Relaxed structures: Cmcm InVO4(010) on R-3m KPrO2(0001)

2 cells of InVO4(010) on 6 of KPrO2(0001), with [001] along [1-100]; the film is strained by −4.6% and −4.9% in the plane and +5.6% along its normal. The learned potential PET-MAD placed the film on the substrate, for up to three pairs of terminations. DFT then relaxed up to 6 Å on each side of the interface, with the rest of the substrate held and the rest of the film rigid, and the same atoms of each slab alone.

The interface (20 In, 18 K, 116 O, 18 Pr and 20 V atoms), relaxed in r2SCAN+rVV10:
192
Lattice="-5.4706 -3.1584 0 5.4706 -9.4753 0 0 0 56" pbc="T T F"
K 1.65 -9.577 6.604
K -0.173 -6.418 6.604
K -1.997 -3.26 6.604
O 3.535 -10.591 8.183
O 1.712 -7.433 8.183
O -0.112 -4.274 8.183
O 0.055 -10.495 8.379
O -1.768 -7.336 8.379
O -3.592 -4.178 8.379
Pr 3.647 -8.419 9.337
Pr 1.824 -5.26 9.337
Pr 0 -2.102 9.337
Pr 1.808 -11.586 9.594
Pr -0.015 -8.428 9.594
Pr -1.839 -5.269 9.594
O 3.584 -6.353 10.665
O 1.761 -3.195 10.665
O -0.063 -0.036 10.665
O 1.864 -9.45 10.752
O 0.04 -6.291 10.752
O -1.783 -3.133 10.752
K 0 -10.528 12.577
K -1.823 -7.37 12.577
K 1.823 -7.37 12.577
K -3.647 -4.211 12.577
K 0 -4.211 12.577
K -1.824 -1.053 12.577
O 0 -8.422 14.465
O 3.647 -8.422 14.465
O -1.823 -5.264 14.465
O 1.823 -5.264 14.465
O -3.647 -2.106 14.465
O 0 -2.106 14.465
Pr 1.823 -9.475 15.68
Pr 0 -6.317 15.68
Pr 3.647 -6.317 15.68
Pr -1.823 -3.158 15.68
Pr 1.823 -3.158 15.68
Pr 0 0 15.68
O 0 -10.528 16.895
O -1.823 -7.37 16.895
O 1.823 -7.37 16.895
O -3.647 -4.211 16.895
O 0 -4.211 16.895
O -1.824 -1.053 16.895
K 0 -8.422 18.783
K 3.647 -8.422 18.783
K -1.823 -5.264 18.783
K 1.823 -5.264 18.783
K -3.647 -2.106 18.783
K 0 -2.106 18.783
O 1.775 -9.471 20.615
O -0.037 -6.333 20.631
O -1.855 -3.172 20.597
O 0.073 -12.57 20.701
O -1.761 -9.417 20.739
O -3.569 -6.271 20.72
Pr 3.665 -10.502 21.762
Pr 1.833 -7.347 21.833
Pr 0.015 -4.186 21.796
Pr 0.003 -10.511 22.047
Pr -3.637 -4.191 22.04
Pr -1.819 -7.351 22.068
O 3.586 -8.458 22.969
O 1.757 -5.278 22.995
O -0.068 -2.121 22.953
O 1.961 -11.496 23.094
O -1.703 -5.158 23.134
O 0.119 -8.344 23.173
K 2.048 -9.496 24.883
K 0.13 -6.085 24.908
K -1.652 -2.908 24.895
O 4.342 -9.993 26.419
O 1.105 -11.604 26.504
O -1.874 -6.533 26.683
O 0.955 -4.171 27.014
V 0.015 -12.462 27.349
V -2.893 -7.397 27.582
O 3.334 -5.838 28.074
O -4.605 -4.316 28.317
O 4.716 -8.174 28.567
In 0.152 -3.071 28.764
In -0.097 -9.337 28.864
In 2.711 -7.671 28.985
O 0.616 -7.317 29.037
O -1.94 -2.547 29.044
O 2.021 -9.675 29.055
O -3.136 -6.527 29.103
O -0.719 -4.913 29.211
In -2.756 -4.468 29.229
V 2.778 -10.838 30.165
V -0.027 -6.157 30.239
O 0.29 -2.728 30.934
O -0.276 -9.427 31.005
O 1.617 -11.538 31.128
O 2.831 -7.591 31.101
O 3.896 -10.134 31.16
O -1.182 -6.838 31.206
O 1.15 -5.473 31.182
O -2.815 -4.541 31.312
V -1.419 -10.084 32.012
V -4.095 -5.314 32.035
O -0.734 -11.27 33.12
O -2.084 -8.893 33.119
O -3.469 -6.532 33.12
O -4.819 -4.156 33.119
In 1.326 -11.662 33.337
In 4.062 -10.08 33.341
In -1.409 -6.924 33.337
In 1.326 -5.343 33.341
O 2.001 -9.691 33.556
O 0.651 -7.313 33.563
O -0.735 -4.954 33.556
O -2.084 -2.575 33.563
V 1.325 -8.505 34.668
V -1.41 -3.767 34.668
O 1.127 -11.823 35.487
O 4.261 -9.926 35.49
O -1.609 -7.086 35.487
O 1.526 -5.188 35.49
O 0.156 -9.135 35.647
O -2.579 -4.397 35.647
O 2.494 -7.878 35.65
O -0.241 -3.141 35.65
V -0.041 -12.451 36.468
V -2.777 -7.713 36.468
O -0.716 -11.262 37.578
O -2.101 -8.901 37.579
O -3.452 -6.524 37.578
O -4.837 -4.163 37.579
In -0.041 -9.293 37.795
In 2.694 -7.711 37.799
In -2.777 -4.555 37.795
In -0.041 -2.974 37.799
O 2.019 -9.681 38.021
O 0.633 -7.322 38.014
O -0.717 -4.944 38.021
O -2.102 -2.585 38.014
V 2.693 -10.874 39.127
V -0.042 -6.136 39.127
O -0.241 -9.455 39.945
O 2.894 -7.557 39.949
O -2.976 -4.717 39.945
O 0.158 -2.82 39.949
O 1.524 -11.504 40.105
O 3.861 -10.247 40.109
O -1.211 -6.766 40.105
O 1.126 -5.51 40.109
V -1.409 -10.082 40.926
V -4.144 -5.344 40.926
O -0.734 -11.27 42.037
O -2.084 -8.893 42.037
O -3.469 -6.532 42.037
O -4.819 -4.156 42.037
In 1.326 -11.662 42.254
In 4.062 -10.08 42.258
In -1.409 -6.924 42.254
In 1.326 -5.343 42.258
O 2.001 -9.691 42.473
O 0.651 -7.313 42.48
O -0.735 -4.954 42.473
O -2.084 -2.575 42.48
V 1.328 -8.503 43.567
V -1.407 -3.765 43.567
O 1.115 -11.782 44.438
O 4.277 -9.962 44.44
O -1.621 -7.044 44.438
O 1.542 -5.224 44.44
O 0.144 -9.183 44.493
O 2.518 -7.823 44.488
O -2.591 -4.446 44.493
O -0.217 -3.085 44.488
V -0.039 -12.45 45.415
V -2.775 -7.713 45.415
O -0.739 -11.239 46.517
O -2.076 -8.924 46.516
O -3.475 -6.502 46.517
O -4.811 -4.186 46.516
In -0.006 -9.272 46.627
In 2.66 -7.733 46.622
In -2.741 -4.534 46.627
In -0.075 -2.995 46.622
O 1.984 -9.638 47.026
O 0.671 -7.363 47.011
O -0.751 -4.9 47.026
O -2.064 -2.625 47.011
V 2.69 -10.88 48.206
V -0.045 -6.143 48.206
O 1.524 -11.565 49.077
O 3.84 -10.224 49.117
O -1.211 -6.828 49.077
O 1.105 -5.486 49.117

The strained slab of Cmcm InVO4(010) alone (20 In, 80 O and 20 V atoms), relaxed in r2SCAN+rVV10:
120
Lattice="-5.4706 -3.1584 0 5.4706 -9.4753 0 0 0 35.84" pbc="T T F"
O 4.203 -9.507 6.687
O -1.816 -6.666 6.687
O 0.534 -10.662 7.119
O 1.019 -4.066 7.118
V -0.164 -12.11 7.683
V -2.849 -7.343 7.683
O 3.342 -5.796 8.304
O -4.598 -4.063 8.303
In -0.075 -9.362 8.743
In 0.197 -2.888 8.742
O 4.516 -8.23 9.108
O 0.505 -7.274 9.074
O -3.08 -6.298 9.107
O -1.9 -2.345 9.074
In 2.579 -7.499 9.232
In -2.743 -4.255 9.233
O 1.977 -9.508 9.254
O -0.703 -4.737 9.253
V 2.805 -10.692 10.244
V -0.092 -6.046 10.243
O -0.403 -9.339 10.943
O 0.338 -2.582 10.942
O 1.655 -11.431 11.184
O -1.234 -6.682 11.247
O 1.119 -5.416 11.187
O 3.922 -10.017 11.251
O 2.72 -7.509 11.332
O -2.799 -4.39 11.333
V -1.434 -9.974 12.063
V -4.063 -5.176 12.063
O -0.704 -11.136 13.164
O -2.054 -8.759 13.164
O -3.439 -6.398 13.164
O -4.79 -4.022 13.164
In 1.356 -11.528 13.381
In 4.092 -9.946 13.385
In -1.379 -6.79 13.381
In 1.356 -5.209 13.385
O 2.03 -9.557 13.6
O 0.681 -7.179 13.607
O -0.705 -4.82 13.6
O -2.054 -2.441 13.607
V 1.355 -8.371 14.712
V -1.38 -3.633 14.712
O 1.157 -11.689 15.531
O 4.291 -9.792 15.535
O -1.579 -6.952 15.531
O 1.556 -5.054 15.535
O 0.186 -9.001 15.691
O 2.524 -7.745 15.695
O -2.549 -4.264 15.691
O -0.212 -3.007 15.695
V -0.011 -12.317 16.512
V -2.747 -7.579 16.512
O -0.687 -11.128 17.622
O -2.071 -8.767 17.623
O -3.422 -6.39 17.622
O -4.807 -4.029 17.623
In -0.011 -9.159 17.84
In 2.724 -7.577 17.844
In -2.747 -4.421 17.84
In -0.011 -2.84 17.844
O 2.049 -9.548 18.066
O 0.663 -7.188 18.059
O -0.687 -4.81 18.066
O -2.072 -2.451 18.059
V 2.723 -10.74 19.171
V -0.012 -6.002 19.171
O -0.211 -9.321 19.99
O 2.924 -7.423 19.993
O -2.946 -4.583 19.99
O 0.188 -2.686 19.993
O 1.554 -11.37 20.15
O 3.891 -10.113 20.153
O -1.181 -6.632 20.15
O 1.156 -5.376 20.153
V -1.379 -9.948 20.971
V -4.114 -5.21 20.971
O -0.704 -11.136 22.082
O -2.054 -8.759 22.081
O -3.439 -6.398 22.082
O -4.79 -4.022 22.081
In 1.356 -11.528 22.299
In 4.092 -9.946 22.303
In -1.379 -6.79 22.299
In 1.356 -5.209 22.303
O 2.03 -9.557 22.517
O 0.681 -7.179 22.525
O -0.705 -4.82 22.517
O -2.054 -2.441 22.525
V 1.358 -8.369 23.611
V -1.377 -3.632 23.611
O 1.145 -11.648 24.482
O 4.307 -9.828 24.484
O 0.174 -9.049 24.538
O 2.548 -7.689 24.532
O -1.591 -6.91 24.482
O 1.571 -5.09 24.484
O -2.561 -4.312 24.538
O -0.188 -2.951 24.532
V -0.009 -12.316 25.459
V -2.745 -7.579 25.459
O -0.71 -11.105 26.561
O -2.046 -8.79 26.561
O -3.445 -6.368 26.561
O -4.781 -4.052 26.561
In 0.024 -9.138 26.672
In 2.69 -7.599 26.666
In -2.711 -4.4 26.672
In -0.046 -2.861 26.666
O 2.014 -9.504 27.07
O 0.701 -7.229 27.056
O -0.721 -4.766 27.07
O -2.034 -2.492 27.056
V 2.72 -10.747 28.251
V -0.015 -6.009 28.251
O 1.554 -11.432 29.121
O -1.181 -6.694 29.121
O 3.87 -10.09 29.162
O 1.135 -5.352 29.162
